Relaxed structures from a DFT study of interstitial O at the (112)[1-10] symmetric tilt grain boundary in C11b WSi2

They can include metastable forms and reference structures, such as a clean host or a free molecule. Learned potentials proposed many of the starting structures, and made any amorphous part.

A slab (OSi112W56), relaxed in r2SCAN with the first 20 atoms held:
169
Lattice="9.0838 0 0 4.5419 9.0292 0 0 0 40.47" pbc="T T F"
Si 5.676 2.762 17.906
Si 10.218 2.762 17.906
Si 5.676 7.276 17.906
Si 10.218 7.276 17.906
Si 3.405 4.038 18.129
Si 7.947 4.038 18.129
Si 7.947 8.552 18.129
Si 12.489 8.552 18.129
W 1.134 0.542 19.252
W 5.676 0.542 19.252
W 5.676 5.057 19.252
W 10.218 5.057 19.252
Si 3.405 4.036 20.371
Si 7.947 4.036 20.371
Si 7.947 8.551 20.371
Si 12.489 8.551 20.371
Si 5.676 2.761 20.596
Si 10.218 2.761 20.596
Si 5.676 7.275 20.596
Si 10.218 7.275 20.596
O 3.408 0.486 6.023
Si 3.408 2.094 6.496
Si 7.95 2.229 6.493
Si 3.408 6.672 6.535
Si 7.95 6.479 6.678
W 5.664 2.835 7.397
W 10.236 2.836 7.397
W 5.682 7.301 7.373
W 10.218 7.301 7.373
Si 7.95 8.688 7.518
Si 3.408 4.001 7.982
Si 7.95 4.009 7.982
Si 12.492 8.517 7.967
Si 1.169 0.571 8.513
Si 5.647 0.571 8.513
Si 5.666 5.104 8.499
Si 10.233 5.104 8.499
W 3.408 1.733 9.265
W 7.95 1.732 9.252
W 7.95 6.198 9.302
W 3.408 6.255 9.273
Si 5.682 2.855 9.889
Si 10.217 2.856 9.889
Si 5.7 7.356 9.874
Si 10.198 7.356 9.874
Si 3.407 3.998 10.53
Si 7.949 3.998 10.531
Si 7.949 8.504 10.48
Si 12.491 8.503 10.527
W 1.134 0.601 11.195
W 5.681 0.601 11.195
W 5.67 5.116 11.228
W 10.229 5.116 11.228
Si 3.407 1.72 11.83
Si 7.949 1.725 11.832
Si 3.407 6.242 11.846
Si 7.949 6.237 11.856
Si 5.678 2.858 12.527
Si 10.22 2.858 12.527
Si 5.68 7.375 12.522
Si 10.218 7.375 12.522
W 7.949 8.505 13.143
W 3.407 3.983 13.153
W 7.949 3.984 13.156
W 12.491 8.506 13.15
Si 1.137 0.588 13.815
Si 5.676 0.588 13.815
Si 5.679 5.107 13.816
Si 10.218 5.107 13.815
Si 3.407 1.726 14.488
Si 7.949 1.726 14.49
Si 3.407 6.242 14.491
Si 7.949 6.242 14.492
W 5.677 2.85 15.151
W 10.219 2.85 15.151
W 5.677 7.367 15.153
W 10.219 7.367 15.153
Si 3.406 3.987 15.691
Si 7.948 3.987 15.693
Si 7.948 8.503 15.689
Si 12.49 8.502 15.691
Si 1.135 0.585 16.481
Si 5.677 0.585 16.481
Si 5.677 5.099 16.481
Si 10.219 5.099 16.481
W 3.406 1.722 17.039
W 7.948 1.722 17.04
W 3.406 6.236 17.04
W 7.948 6.237 17.04
W 3.406 1.721 21.464
W 7.948 1.721 21.464
W 3.406 6.235 21.464
W 7.948 6.235 21.464
Si 1.135 0.585 22.018
Si 5.677 0.585 22.018
Si 5.677 5.099 22.018
Si 10.219 5.099 22.018
Si 3.406 3.987 22.809
Si 7.948 3.987 22.809
Si 7.948 8.502 22.809
Si 12.49 8.502 22.809
W 5.677 2.852 23.352
W 10.219 2.852 23.352
W 5.677 7.366 23.352
W 10.219 7.366 23.352
Si 3.406 1.73 24.011
Si 7.948 1.73 24.011
Si 3.406 6.245 24.01
Si 7.948 6.245 24.01
Si 1.135 0.592 24.683
Si 5.677 0.592 24.683
Si 5.677 5.107 24.683
Si 10.219 5.107 24.683
W 3.406 3.993 25.355
W 7.948 3.993 25.355
W 7.948 8.508 25.355
W 12.49 8.508 25.355
Si 5.678 2.869 25.975
Si 10.219 2.869 25.975
Si 5.678 7.384 25.975
Si 10.219 7.384 25.975
Si 3.407 1.732 26.66
Si 7.949 1.732 26.66
Si 3.407 6.247 26.66
Si 7.949 6.247 26.66
W 1.136 0.614 27.294
W 5.678 0.614 27.294
W 5.678 5.128 27.294
W 10.22 5.128 27.294
Si 3.407 4.002 27.957
Si 7.949 4.002 27.957
Si 7.949 8.516 27.957
Si 12.491 8.516 27.957
Si 5.678 2.864 28.621
Si 10.22 2.864 28.621
Si 5.678 7.379 28.621
Si 10.22 7.379 28.621
W 3.408 1.743 29.259
W 7.949 1.742 29.259
W 3.408 6.257 29.259
W 7.949 6.257 29.259
Si 1.137 0.619 29.922
Si 5.678 0.619 29.922
Si 5.678 5.133 29.922
Si 10.22 5.133 29.922
Si 3.408 3.992 30.586
Si 7.95 3.992 30.586
Si 7.95 8.506 30.586
Si 12.491 8.506 30.586
W 5.679 2.878 31.201
W 10.221 2.878 31.201
W 5.679 7.392 31.201
W 10.221 7.392 31.201
Si 3.408 1.741 31.984
Si 7.949 1.741 31.984
Si 3.408 6.255 31.984
Si 7.949 6.255 31.984
Si 1.137 0.634 32.476
Si 5.679 0.634 32.476
Si 5.679 5.148 32.476
Si 10.221 5.148 32.476
W 3.407 3.953 33.094
W 7.949 3.953 33.094
W 7.949 8.467 33.094
W 12.491 8.467 33.094
Si 5.678 3.356 33.966
Si 10.22 3.356 33.966
Si 5.678 7.87 33.966
Si 10.22 7.87 33.966

A slab (OSi112W56), relaxed in r2SCAN with the first 20 atoms held:
169
Lattice="9.0838 0 0 4.5419 9.0292 0 0 0 40.47" pbc="T T F"
Si 5.676 2.762 17.906
Si 10.218 2.762 17.906
Si 5.676 7.276 17.906
Si 10.218 7.276 17.906
Si 3.405 4.038 18.129
Si 7.947 4.038 18.129
Si 7.947 8.552 18.129
Si 12.489 8.552 18.129
W 1.134 0.542 19.252
W 5.676 0.542 19.252
W 5.676 5.057 19.252
W 10.218 5.057 19.252
Si 3.405 4.036 20.371
Si 7.947 4.036 20.371
Si 7.947 8.551 20.371
Si 12.489 8.551 20.371
Si 5.676 2.761 20.596
Si 10.218 2.761 20.596
Si 5.676 7.275 20.596
Si 10.218 7.275 20.596
Si 3.404 2.212 6.503
Si 7.946 2.212 6.503
Si 3.404 6.726 6.503
Si 7.946 6.726 6.503
W 5.675 2.814 7.374
W 10.217 2.814 7.374
W 5.675 7.329 7.374
W 10.217 7.329 7.374
Si 3.404 4.012 7.984
Si 7.946 4.012 7.984
Si 7.946 8.526 7.984
Si 12.488 8.526 7.984
Si 1.133 0.602 8.485
Si 5.675 0.602 8.485
Si 5.675 5.117 8.485
Si 10.217 5.117 8.485
W 3.404 1.741 9.262
W 7.946 1.741 9.262
W 3.404 6.255 9.262
W 7.946 6.255 9.262
Si 5.675 2.854 9.885
Si 10.217 2.854 9.885
Si 5.675 7.368 9.885
Si 10.217 7.368 9.885
Si 3.404 3.997 10.536
Si 7.946 3.997 10.536
Si 7.946 8.511 10.536
Si 12.488 8.511 10.536
W 1.133 0.605 11.209
W 5.675 0.605 11.209
W 5.675 5.12 11.209
W 10.217 5.12 11.209
Si 3.404 1.729 11.841
Si 7.946 1.729 11.841
Si 3.404 6.244 11.841
Si 7.946 6.244 11.841
Si 5.675 2.862 12.528
Si 10.217 2.862 12.528
Si 5.675 7.377 12.528
Si 10.217 7.377 12.528
W 3.404 3.993 13.15
W 7.946 3.993 13.15
W 7.946 8.507 13.15
W 12.488 8.507 13.15
Si 1.133 0.594 13.814
Si 5.675 0.594 13.814
Si 5.675 5.108 13.814
Si 10.217 5.108 13.814
Si 3.405 1.728 14.492
Si 7.946 1.728 14.492
Si 3.405 6.243 14.492
Si 7.946 6.243 14.492
W 5.676 2.854 15.15
W 10.217 2.854 15.15
W 5.676 7.368 15.15
W 10.217 7.368 15.15
Si 3.405 3.989 15.692
Si 7.946 3.989 15.692
Si 7.946 8.504 15.692
Si 12.488 8.504 15.692
Si 1.134 0.587 16.48
Si 5.676 0.587 16.48
Si 5.676 5.101 16.48
Si 10.218 5.101 16.48
W 3.405 1.722 17.039
W 7.947 1.722 17.039
W 3.405 6.237 17.039
W 7.947 6.237 17.039
W 3.405 1.722 21.464
W 7.947 1.722 21.464
W 3.405 6.236 21.463
W 7.947 6.236 21.463
Si 1.134 0.585 22.018
Si 5.676 0.585 22.018
Si 5.676 5.099 22.019
Si 10.218 5.099 22.019
Si 3.405 3.986 22.808
Si 7.946 3.987 22.808
Si 7.946 8.502 22.809
Si 12.488 8.501 22.808
W 5.676 2.852 23.351
W 10.217 2.852 23.351
W 5.675 7.365 23.351
W 10.217 7.365 23.351
Si 3.404 1.73 24.012
Si 7.946 1.73 24.011
Si 3.404 6.243 24.011
Si 7.946 6.244 24.011
Si 1.133 0.593 24.684
Si 5.675 0.593 24.684
Si 5.675 5.106 24.685
Si 10.217 5.106 24.685
W 3.404 3.99 25.353
W 7.946 3.991 25.354
W 7.946 8.507 25.352
W 12.488 8.507 25.353
Si 5.674 2.869 25.978
Si 10.217 2.869 25.978
Si 5.675 7.383 25.973
Si 10.216 7.383 25.973
Si 3.404 1.729 26.661
Si 7.945 1.732 26.657
Si 3.404 6.246 26.661
Si 7.945 6.246 26.665
W 1.133 0.615 27.291
W 5.674 0.615 27.291
W 5.668 5.121 27.29
W 10.223 5.121 27.29
Si 3.404 4 27.959
Si 7.946 4.002 27.959
Si 7.946 8.517 27.961
Si 12.488 8.519 27.954
Si 5.675 2.864 28.627
Si 10.215 2.864 28.626
Si 5.678 7.374 28.608
Si 10.213 7.374 28.608
W 7.946 6.246 29.235
W 3.404 1.741 29.281
W 7.946 1.744 29.26
W 3.404 6.26 29.256
Si 1.134 0.626 29.938
Si 5.674 0.626 29.939
Si 5.683 5.133 29.945
Si 10.209 5.133 29.945
Si 3.404 4 30.584
Si 7.945 4.01 30.605
Si 7.946 8.484 30.554
Si 12.488 8.498 30.562
W 5.669 2.868 31.211
W 10.222 2.869 31.21
W 5.702 7.392 31.177
W 10.189 7.392 31.178
Si 3.404 1.743 31.994
Si 7.946 1.746 31.971
Si 3.404 6.255 31.957
Si 7.945 6.306 32.066
Si 1.111 0.569 32.519
Si 5.697 0.569 32.519
Si 5.683 5.193 32.563
Si 10.208 5.193 32.563
W 7.946 3.945 33.101
W 3.404 3.974 33.08
W 12.488 8.473 33.051
W 7.945 8.602 33.414
Si 5.584 7.485 33.797
Si 10.308 7.486 33.797
Si 5.665 3.293 33.934
Si 10.226 3.293 33.934
O 3.403 0.124 35.048
